Relaxed structures from a DFT study of C on O's site in a stack of amorphous Al2O3 between W(110) electrodes with 6.2 more O per nm²

They can include metastable forms and reference structures, such as a clean host or a free molecule. Learned potentials proposed many of the starting structures, and made any amorphous part.

A periodic cell (Al66CO112W80), relaxed in r2SCAN:
259
Lattice="10.3903 0 0 -0.9665 10.9352 0 0.2203 -0.4904 27.9733" pbc="T T T"
W 0.187 5.734 0.001
W 5.233 6.964 0.039
W 5.067 9.613 0.011
W 3.181 2.238 0.127
W 0.563 2.865 0.051
W 5.689 4.173 0.086
W 2.685 7.653 0.073
W 8.983 10.074 2.136
W 4.638 0.488 2.201
W 1.991 1.177 2.228
W 9.684 1.889 2.182
W 7.068 2.534 2.214
W 4.374 3.239 2.234
W 1.714 3.942 2.187
W 9.448 4.624 2.163
W 6.803 5.266 2.192
W 1.478 6.669 2.193
W 9.233 7.346 2.168
W 6.569 8.008 2.154
W 1.247 9.395 2.175
W 6.308 10.726 2.155
W 4.137 5.963 2.253
W 3.901 8.698 2.254
W 0.756 0.161 4.429
W 8.504 0.838 4.43
W 0.519 2.899 4.442
W 8.245 3.586 4.444
W 0.269 5.63 4.422
W 8.014 6.312 4.422
W 0.026 8.377 4.417
W 7.763 9.047 4.403
W 5.105 9.728 4.44
W 5.83 1.523 4.456
W 3.176 2.196 4.461
W 5.606 4.257 4.468
W 2.938 4.942 4.455
W 5.361 6.983 4.46
W 2.68 7.685 4.458
W 2.44 10.412 4.476
W 9.216 7.335 6.608
W 6.545 8.012 6.641
W 6.319 10.778 6.642
W 4.636 0.513 6.738
W 1.975 1.186 6.749
W 9.701 1.887 6.694
W 7.073 2.563 6.683
W 4.378 3.232 6.703
W 1.7 3.921 6.664
W 9.46 4.614 6.693
W 6.808 5.278 6.747
W 4.131 5.979 6.706
W 1.483 6.647 6.652
W 3.876 8.713 6.703
W 1.262 9.42 6.708
W 8.976 10.106 6.665
W -0.031 8.327 8.767
W 7.829 9.082 8.768
W 5.259 9.744 8.791
W 8.473 1.002 8.905
W 5.78 1.553 8.911
W 3.167 2.232 8.855
W 5.627 4.172 8.887
W 2.851 4.893 8.851
W 0.172 5.706 8.889
W 8.006 6.45 8.899
W 5.343 7.125 8.908
W 2.588 7.687 8.932
W 0.748 0.194 9.021
W 0.524 2.893 9.01
W 8.239 3.654 9.005
W 2.397 10.326 9.12
O 4.461 5.274 10.136
C 9.306 9.495 10.103
O 6.806 0.425 10.245
O 1.821 6.062 10.161
O 2.157 3.479 10.297
O 4.255 1.212 10.427
O 10.014 1.415 10.422
O -0.304 4.229 10.357
O 6.778 6.667 10.433
O 2.07 -0.061 10.598
O 7.054 3.888 10.56
O 2.645 8.885 10.819
Al 4.366 8.393 11.003
Al 1.083 4.362 11.658
Al 6.894 -0.013 11.933
Al 4.272 5.336 11.871
Al 1.135 9.598 11.878
Al 8.729 9.634 11.922
Al 4.015 1.073 12.213
Al 6.853 6.889 12.235
O 4.924 6.967 12.175
O 5.286 9.317 12.221
O 8.58 0.009 12.255
Al 9.765 1.536 12.315
O 8.223 8.027 12.31
Al 7.225 3.967 12.415
O 0.782 2.757 12.506
O 5.365 4.186 12.518
O 0.715 7.957 12.503
O 2.701 5.266 12.606
O 7.979 5.572 12.644
O 8.319 2.564 12.711
O 0.324 5.564 12.728
Al 9.463 6.784 12.808
O 5.705 0.869 12.919
O -0.324 10.344 12.872
O 2.37 10.498 12.912
O 3.469 2.505 13.151
Al 1.773 6.706 13.195
Al 4.985 8.232 13.675
O 3.212 8.031 13.814
Al 1.818 2.516 13.885
Al 4.901 3.382 14.082
O 6.406 7.235 14.115
O 9.863 1.206 14.209
O 6.756 3.65 14.296
Al 2.446 9.517 14.418
Al 8.36 2.13 14.494
O 9.299 7.301 14.551
Al 0.67 -0.117 14.72
Al 5.727 0.348 14.666
O 5.366 9.578 14.83
O 2.015 1.085 14.885
O 1.551 6.52 15.043
O 0.856 9.241 15.043
O 4.835 1.912 15.22
O 1.441 3.673 15.211
O 4.095 4.497 15.314
Al 7.706 7.327 15.297
O 7.151 1.159 15.427
O 8.925 3.471 15.535
Al 2.416 5.087 15.562
Al 0.28 7.674 15.6
O 3.271 10.561 15.587
Al 7.475 4.422 15.72
Al 3.324 1.091 16.073
Al 0.046 3.553 16.399
O 7.895 5.963 16.38
O 7.359 8.668 16.413
O -0.8 10.536 16.433
Al 5.663 9.134 16.536
Al 6.108 2.034 16.692
O 6.261 3.775 16.765
Al 4.6 4.264 17.13
O 4.482 8.014 17.134
O 0.183 5.109 17.24
O 9.793 7.782 17.171
O 2.83 5.217 17.309
Al 8.759 9.274 17.347
O 0.112 2.286 17.483
O 4.355 2.313 17.498
O 2.401 0.708 17.567
Al 0.497 0.694 17.929
O 5.355 10.218 17.922
Al 9.092 6.115 17.954
O 7.107 1.71 18.076
Al 3.768 6.742 18.125
O 5.18 5.607 18.198
O 2.411 8.262 18.384
O 8.244 10.526 18.464
Al 1.447 5.248 18.622
Al 3.878 9.34 18.599
O 8.2 4.565 18.682
Al 3.523 1.32 18.758
Al 7.633 0.232 18.922
O 7.827 6.948 19.102
Al 7.69 2.957 19.214
Al 6.626 5.393 19.265
O 0.21 6.419 19.303
Al 0.992 8.059 19.438
O 4.173 -0.119 19.606
O 2.9 6.054 19.573
O -0.056 9.377 19.634
O 0.953 1.084 19.747
O 6.076 3.606 19.747
O 0.91 4.075 19.831
O 4.557 8.258 19.908
O 3.313 2.571 19.96
O 8.457 1.646 20.073
Al 1.565 2.581 20.408
O 6.17 10.526 20.595
Al 0.875 -0.325 20.836
Al 3.344 7.211 20.811
Al -0.189 5.223 20.868
Al 7.86 7.148 20.884
Al 4.827 3.18 20.956
O 6.475 5.998 20.995
O 1.778 7.993 21.085
Al 5.5 9.015 21.281
Al 4.012 0.06 21.437
O 9.014 4.094 21.436
Al 8.318 0.647 21.483
O 9.453 6.809 21.54
O 3.931 4.54 21.788
O 9.8 -0.287 21.867
O 2.263 0.173 21.921
O 4.833 1.599 21.868
O 7.164 8.472 21.872
O 1.142 5.565 22.038
O 4.001 9.65 22.13
O 1.655 2.76 22.172
O 6.166 3.743 22.343
O 4.384 7.154 22.251
Al 5.393 5.533 22.385
Al 0.712 7.321 22.38
Al 2.319 4.382 22.513
Al 7.918 3.487 22.558
O 7.598 1.712 22.686
Al 8.478 9.152 23.111
O -0.109 8.677 23.198
Al 5.887 2.03 23.28
Al 1.523 1.329 23.392
Al 3.629 8.424 23.504
O 2.164 7.252 23.726
O 5.912 5.846 24.067
O 0.013 2.15 24.206
O 7.581 10.424 24.161
O 5.705 0.498 24.253
O 3.083 1.643 24.273
O 8.035 3.813 24.313
O 2.567 4.535 24.251
O 8.138 7.79 24.346
O 5.288 8.647 24.366
O 2.545 9.667 24.395
O 0.944 -0.07 24.455
O 5.276 3.134 24.637
O -0.102 5.343 24.664
Al 0.789 9.257 24.746
Al 5.945 10.277 24.83
Al 4.068 0.309 24.908
Al 9.715 3.627 24.929
Al 1.585 6.029 24.922
Al 6.502 7.323 24.906
Al 3.535 3.237 24.991
Al 9.76 0.574 25.094
Al 6.495 4.476 25.209
Al 9.211 6.708 25.368
O 0.404 7.603 25.57
O 7.659 5.841 25.863
O 8.675 1.579 26.181
O 5.131 4.885 26.547
O 6.882 -0.345 26.603
O 2.762 3.019 26.558
O 2.186 5.758 26.598
O 6.344 7.929 26.634
O 1.049 9.684 26.629
O 8.787 10.2 26.554
O 4.269 0.502 26.651
O 10.197 3.606 26.673
W 0.243 7.866 27.739
W 8.368 2.94 27.837
W 8.645 0.363 27.872
W 3.232 4.484 27.933
W 8.22 5.78 27.895
W 8.116 8.435 27.923
W 0.891 -0.224 27.97
W 5.959 1.014 27.957
W 2.661 9.78 27.959

A periodic cell (Al66CO112W80), relaxed in r2SCAN:
259
Lattice="10.3903 0 0 -0.9665 10.9352 0 0.2203 -0.4904 27.9733" pbc="T T T"
W 0.647 0.247 0.002
W 0.168 5.719 0.002
W 5.212 6.949 0.039
W 5.043 9.597 0.011
W 3.155 2.218 0.132
W 0.545 2.848 0.053
W 5.664 4.156 0.086
W 2.658 7.637 0.076
W 8.955 10.062 2.145
W 4.613 0.47 2.205
W 1.966 1.159 2.232
W 9.662 1.866 2.195
W 7.048 2.51 2.214
W 4.35 3.219 2.235
W 1.681 3.925 2.191
W 9.424 4.6 2.165
W 6.782 5.245 2.188
W 4.108 5.947 2.249
W 1.448 6.651 2.193
W 9.209 7.329 2.174
W 6.548 7.994 2.151
W 1.215 9.384 2.186
W 6.284 10.707 2.162
W 3.871 8.68 2.251
W 8.48 0.816 4.447
W 0.499 2.874 4.45
W 2.904 4.93 4.445
W 0.234 5.617 4.435
W 7.984 6.29 4.412
W 5.321 6.957 4.433
W -0.008 8.355 4.424
W 7.733 9.021 4.412
W 5.069 9.714 4.434
W 0.719 0.143 4.462
W 5.807 1.5 4.466
W 3.144 2.18 4.458
W 8.222 3.552 4.453
W 5.583 4.22 4.457
W 2.636 7.676 4.455
W 2.404 10.397 4.481
W 6.48 7.981 6.593
W 4.61 0.508 6.737
W 1.976 1.194 6.749
W 7.075 2.509 6.734
W 4.371 3.228 6.702
W 1.69 3.921 6.676
W 9.457 4.578 6.66
W 6.769 5.242 6.682
W 4.089 5.96 6.658
W 1.441 6.656 6.668
W 9.155 7.325 6.661
W 3.818 8.69 6.681
W 1.202 9.423 6.746
W 8.947 10.081 6.684
W 6.299 10.729 6.657
W 9.679 1.852 6.764
W 5.635 4.195 8.827
W 7.989 6.241 8.791
W -0.2 8.432 8.809
W 7.533 8.833 8.833
W 5.115 9.758 8.755
W 5.762 1.531 8.944
W 3.195 2.254 8.873
W 2.872 4.929 8.864
W 0.177 5.749 8.903
W 5.193 7.017 8.883
W 2.532 7.712 8.943
W 0.804 0.332 9.025
W 8.569 0.531 8.951
W 0.549 2.974 8.989
W 8.242 3.692 8.977
W 2.369 10.318 9.143
C 8.974 9.793 9.946
O 4.534 5.346 10.127
O 1.806 6.103 10.173
O 6.79 0.369 10.253
O 2.21 3.538 10.295
O 6.912 7.177 10.264
O 10.001 1.576 10.407
O -0.245 4.286 10.372
O 4.237 1.233 10.475
O 7.013 3.546 10.54
O 2.025 -0.137 10.623
O 2.659 8.888 10.868
Al 4.384 8.421 10.969
Al 1.134 4.415 11.652
Al 6.934 0.005 11.945
Al 4.314 5.358 11.863
Al 8.772 9.739 11.881
Al 1.23 9.606 11.951
O 5.013 6.974 12.123
Al 6.923 7.032 12.127
O 5.371 9.308 12.192
O 8.618 0.103 12.297
Al 4.056 1.112 12.256
Al 9.786 1.663 12.275
O 8.329 8.112 12.288
Al 7.213 3.981 12.385
O 7.96 5.625 12.412
O 0.832 2.812 12.491
O 5.351 4.142 12.459
O 0.754 7.961 12.493
O 2.742 5.312 12.584
O 8.363 2.648 12.779
O 0.352 5.581 12.751
Al 9.514 6.826 12.769
O 5.749 0.883 12.928
O -0.265 10.329 12.879
O 2.441 10.519 12.964
O 3.473 2.526 13.189
Al 1.811 6.723 13.204
Al 5.047 8.245 13.652
O 3.274 8.041 13.81
Al 1.804 2.51 13.905
Al 4.914 3.425 14.08
O 6.489 7.282 14.06
O 9.988 1.274 14.192
O 6.736 3.808 14.277
Al 8.464 2.124 14.517
O 9.335 7.289 14.532
Al 2.53 9.523 14.471
Al 0.739 -0.115 14.71
Al 5.778 0.377 14.671
O 5.395 9.596 14.817
O 2.076 1.086 14.904
O 1.592 6.536 15.047
O 0.921 9.238 15.049
O 4.893 1.938 15.213
O 1.443 3.679 15.225
O 4.099 4.515 15.321
Al 7.745 7.347 15.281
O 7.21 1.196 15.412
O 8.929 3.491 15.553
Al 2.421 5.089 15.579
Al 0.308 7.678 15.593
O 3.336 10.589 15.636
Al 7.481 4.452 15.724
Al 3.374 1.123 16.096
Al 0.055 3.569 16.414
O 7.913 5.991 16.381
O 7.38 8.683 16.398
O -0.775 10.543 16.407
Al 5.681 9.141 16.531
Al 6.144 2.055 16.685
O 6.276 3.791 16.772
Al 4.613 4.278 17.131
O 4.497 8.02 17.122
O 0.201 5.126 17.242
O -0.58 7.794 17.158
O 2.844 5.219 17.321
Al 8.782 9.288 17.328
O 0.111 2.287 17.48
O 4.367 2.307 17.485
O 2.415 0.717 17.571
Al 0.519 0.7 17.923
O 5.386 10.217 17.923
Al 9.106 6.131 17.956
O 7.129 1.716 18.072
Al 3.783 6.756 18.13
O 5.193 5.619 18.201
O 2.43 8.271 18.385
O 8.272 10.541 18.445
Al 1.462 5.26 18.631
Al 3.899 9.351 18.599
O 8.216 4.574 18.681
Al 3.536 1.324 18.764
Al 7.659 0.238 18.919
O 7.838 6.955 19.105
Al 7.709 2.964 19.217
Al 6.639 5.398 19.266
O 0.222 6.431 19.302
Al 1.01 8.069 19.44
O 4.192 -0.114 19.606
O 2.912 6.064 19.576
O -0.039 9.387 19.627
O 0.967 1.091 19.745
O 6.089 3.608 19.744
O 0.917 4.08 19.83
O 4.571 8.262 19.906
O 3.326 2.582 19.956
O 8.472 1.646 20.072
Al 1.577 2.587 20.409
O 6.189 10.528 20.589
Al 0.885 -0.319 20.834
Al 3.354 7.22 20.815
Al -0.184 5.222 20.871
Al 7.867 7.15 20.887
Al 4.84 3.184 20.959
O 6.483 6 20.997
O 1.788 7.999 21.089
Al 5.513 9.023 21.279
Al 4.021 0.061 21.44
O 9.015 4.092 21.432
Al 8.329 0.65 21.485
O 9.46 6.807 21.54
O 3.936 4.54 21.789
O 9.811 -0.285 21.866
O 2.272 0.173 21.921
O 4.839 1.6 21.867
O 7.172 8.475 21.873
O 1.147 5.563 22.039
O 4.011 9.649 22.129
O 1.661 2.76 22.173
O 6.169 3.744 22.342
O 4.388 7.152 22.254
Al 5.396 5.534 22.386
Al 0.719 7.319 22.383
Al 2.326 4.382 22.519
Al 7.92 3.487 22.559
O 7.6 1.711 22.684
Al 8.482 9.15 23.117
O -0.107 8.673 23.201
Al 5.889 2.026 23.283
Al 1.523 1.327 23.396
Al 3.631 8.421 23.506
O 2.165 7.248 23.729
O 5.91 5.841 24.069
O 0.012 2.144 24.209
O 7.58 10.421 24.158
O 5.704 0.495 24.256
O 3.083 1.639 24.275
O 8.031 3.807 24.314
O 2.569 4.532 24.256
O 8.136 7.785 24.35
O 5.289 8.643 24.365
O 2.544 9.662 24.395
O 0.942 -0.075 24.455
O 5.274 3.129 24.636
O -0.107 5.332 24.667
Al 0.787 9.25 24.751
Al 5.944 10.273 24.831
Al 4.066 0.304 24.912
Al 9.709 3.619 24.933
Al 1.578 6.025 24.926
Al 6.499 7.316 24.908
Al 3.533 3.233 25
Al 9.758 0.568 25.099
Al 6.489 4.47 25.213
Al 9.205 6.699 25.374
O 0.403 7.588 25.568
O 7.651 5.832 25.865
O 8.662 1.567 26.18
O 5.114 4.869 26.541
O 6.869 -0.36 26.605
O 2.739 3 26.559
O 2.169 5.738 26.603
O 6.326 7.913 26.637
O 1.027 9.673 26.628
O 8.771 10.189 26.553
O 4.252 0.487 26.657
O 10.179 3.591 26.678
W 0.225 7.852 27.743
W 8.347 2.922 27.842
W 8.624 0.35 27.872
W 3.211 4.465 27.934
W 8.203 5.766 27.9
W 8.096 8.423 27.924
W 5.944 0.993 27.966
W 2.634 9.764 27.961

A periodic cell (Al66CO112W80), relaxed in r2SCAN:
259
Lattice="10.3903 0 0 -0.9665 10.9352 0 0.2203 -0.4904 27.9733" pbc="T T T"
W 0.665 0.238 0.003
W 0.185 5.712 0.009
W 5.226 6.944 0.037
W 5.061 9.592 0.011
W 3.175 2.213 0.134
W 0.558 2.844 0.054
W 5.684 4.149 0.091
W 2.687 7.63 0.076
W 8.977 10.049 2.143
W 4.633 0.459 2.204
W 1.986 1.152 2.23
W 9.68 1.862 2.194
W 7.064 2.508 2.22
W 4.37 3.211 2.24
W 1.708 3.915 2.188
W 9.442 4.593 2.175
W 6.8 5.235 2.193
W 1.471 6.642 2.196
W 9.227 7.314 2.175
W 6.567 7.98 2.151
W 1.237 9.369 2.176
W 6.303 10.699 2.158
W 4.133 5.935 2.258
W 3.895 8.67 2.255
W 0.75 0.133 4.437
W 8.496 0.816 4.439
W 0.265 5.596 4.429
W 7.999 6.286 4.425
W 5.352 6.94 4.449
W 0.023 8.351 4.428
W 7.756 9.016 4.41
W 5.106 9.689 4.433
W 5.83 1.489 4.458
W 3.169 2.175 4.461
W 0.511 2.868 4.455
W 8.234 3.552 4.461
W 5.605 4.214 4.479
W 2.927 4.916 4.462
W 2.67 7.659 4.46
W 2.439 10.388 4.471
W 9.213 7.295 6.612
W 6.53 7.968 6.642
W 6.306 10.754 6.647
W 4.617 0.47 6.678
W 1.969 1.16 6.743
W 9.687 1.86 6.722
W 7.061 2.513 6.739
W 4.376 3.184 6.72
W 1.697 3.891 6.686
W 9.451 4.588 6.691
W 6.787 5.247 6.749
W 4.119 5.944 6.685
W 1.459 6.637 6.683
W 3.862 8.673 6.683
W 1.238 9.373 6.713
W 8.99 10.111 6.671
W 7.809 8.979 8.673
W -0.062 8.388 8.829
W 5.203 9.722 8.804
W 0.724 0.169 8.932
W 3.15 2.187 8.889
W 5.633 4.154 8.904
W 2.847 4.908 8.851
W 0.143 5.733 8.891
W 7.957 6.383 8.923
W 5.183 7.02 8.926
W 2.595 7.689 8.943
W 8.41 0.876 9.016
W 5.755 1.495 9.009
W 0.518 2.843 9.002
W 8.292 3.725 8.978
W 2.532 10.398 9.01
O 4.46 5.289 10.145
C 6.877 10.026 10.074
O 1.804 6.092 10.151
O 2.169 3.505 10.261
O -0.288 4.205 10.34
O 10.046 1.321 10.441
O 6.729 6.88 10.378
O 4.032 1.101 10.5
O 7.064 4.128 10.482
O 6.934 1.472 10.555
O -0.278 9.634 10.57
O 2.444 9.026 10.738
Al 4.234 8.521 11.008
Al 6.935 0.047 11.695
Al 1.087 4.373 11.653
Al 8.633 9.788 11.742
Al 4.293 5.39 11.888
Al 0.985 9.547 11.909
O 4.921 7.029 12.157
Al 6.87 7.041 12.183
O 8.307 8.125 12.166
O 5.159 9.417 12.229
Al 4.031 1.094 12.289
O 8.555 0.128 12.413
Al 9.768 1.587 12.351
Al 7.238 4.057 12.394
O 0.83 2.762 12.462
O 5.367 4.192 12.485
O 2.708 5.289 12.589
O 7.962 5.685 12.566
O 0.708 7.932 12.557
O 8.401 2.725 12.729
O 0.311 5.566 12.716
Al 9.476 6.842 12.771
O 2.238 10.532 12.826
O 5.705 0.874 12.887
O -0.394 10.407 12.873
O 3.465 2.536 13.189
Al 1.773 6.693 13.216
Al 4.978 8.304 13.649
O 3.194 8.075 13.78
Al 1.789 2.521 13.899
O 6.449 7.345 14.044
Al 4.913 3.412 14.075
O 9.946 1.351 14.247
O 6.757 3.753 14.287
Al 2.414 9.563 14.358
Al 8.39 2.201 14.48
O 9.29 7.335 14.522
Al 5.794 0.365 14.61
Al 0.659 -0.076 14.708
O 5.39 9.597 14.849
O 2.036 1.095 14.892
O 0.842 9.272 15.021
O 1.554 6.535 15.051
O 4.881 1.937 15.214
O 1.428 3.7 15.206
O 4.096 4.519 15.317
Al 7.706 7.373 15.273
O 7.194 1.206 15.392
O 3.284 10.592 15.492
O 8.911 3.511 15.577
Al 2.415 5.098 15.573
Al 0.273 7.704 15.576
Al 7.468 4.467 15.734
Al 3.36 1.104 16.055
Al 0.048 3.573 16.404
O 7.882 6.014 16.373
O 7.361 8.688 16.42
O -0.806 10.565 16.421
Al 5.665 9.148 16.542
Al 6.135 2.053 16.661
O 6.266 3.794 16.772
Al 4.601 4.266 17.131
O 0.181 5.128 17.246
O 9.799 7.803 17.159
O 4.487 8.026 17.15
O 2.827 5.225 17.317
Al 8.765 9.296 17.337
O 0.167 2.312 17.492
O 4.359 2.321 17.487
O 2.433 0.687 17.552
Al 0.527 0.708 17.912
Al 9.091 6.14 17.949
O 5.356 10.232 17.926
O 7.12 1.72 18.058
Al 3.765 6.745 18.128
O 5.176 5.612 18.203
O 2.418 8.266 18.399
O 8.257 10.54 18.465
Al 1.444 5.256 18.626
Al 3.887 9.341 18.606
Al 3.537 1.32 18.749
O 8.198 4.581 18.678
Al 7.644 0.246 18.911
O 7.826 6.958 19.109
Al 7.688 2.969 19.199
Al 6.625 5.403 19.266
O 0.21 6.429 19.311
Al 0.999 8.063 19.448
O 4.181 -0.117 19.612
O 2.902 6.06 19.581
O -0.056 9.374 19.643
O 0.973 1.084 19.738
O 6.079 3.609 19.749
O 0.914 4.082 19.838
O 4.568 8.266 19.923
O 3.321 2.571 19.954
O 8.462 1.664 20.065
Al 1.574 2.584 20.401
O 6.182 10.543 20.588
Al 0.88 -0.32 20.833
Al 3.349 7.217 20.817
Al -0.187 5.227 20.872
Al 7.86 7.151 20.89
Al 4.829 3.177 20.955
O 6.474 6.002 21.002
O 1.784 7.998 21.098
Al 5.513 9.042 21.275
Al 4.016 0.059 21.439
O 9.019 4.1 21.447
Al 8.329 0.662 21.474
O 9.453 6.812 21.549
O 3.931 4.529 21.793
O 9.807 -0.276 21.869
O 2.266 0.169 21.927
O 4.834 1.598 21.872
O 7.165 8.481 21.875
O 1.142 5.565 22.047
O 4.012 9.651 22.137
O 1.657 2.754 22.171
O 6.167 3.742 22.349
O 4.367 7.135 22.268
Al 5.389 5.529 22.388
Al 0.713 7.32 22.387
Al 2.319 4.377 22.516
Al 7.918 3.487 22.56
O 7.601 1.711 22.685
Al 8.48 9.152 23.114
O -0.111 8.673 23.207
Al 5.889 2.028 23.282
Al 1.525 1.32 23.39
Al 3.631 8.415 23.506
O 2.156 7.252 23.742
O 5.914 5.84 24.071
O 0.015 2.14 24.212
O 7.584 10.417 24.166
O 5.709 0.497 24.259
O 3.083 1.635 24.278
O 8.033 3.801 24.319
O 2.565 4.526 24.257
O 8.136 7.782 24.349
O 5.289 8.641 24.373
O 2.549 9.66 24.398
O 0.949 -0.078 24.462
O 5.272 3.129 24.641
O -0.104 5.33 24.671
Al 0.793 9.245 24.75
Al 5.947 10.272 24.831
Al 4.071 0.302 24.911
Al 9.714 3.616 24.931
Al 1.582 6.018 24.928
Al 6.5 7.319 24.905
Al 3.53 3.227 24.998
Al 9.764 0.564 25.097
Al 6.493 4.47 25.207
Al 9.208 6.696 25.365
O 0.401 7.588 25.578
O 7.666 5.825 25.871
O 8.674 1.56 26.188
O 5.143 4.871 26.549
O 6.883 -0.365 26.608
O 2.749 2.997 26.568
O 2.175 5.735 26.609
O 6.346 7.907 26.64
O 1.046 9.668 26.632
O 8.786 10.185 26.557
O 4.266 0.485 26.657
O 10.19 3.587 26.678
W 0.237 7.845 27.745
W 8.368 2.915 27.843
W 8.64 0.341 27.876
W 3.226 4.458 27.941
W 8.222 5.755 27.902
W 8.116 8.413 27.928
W 5.958 0.993 27.963
W 2.659 9.754 27.958
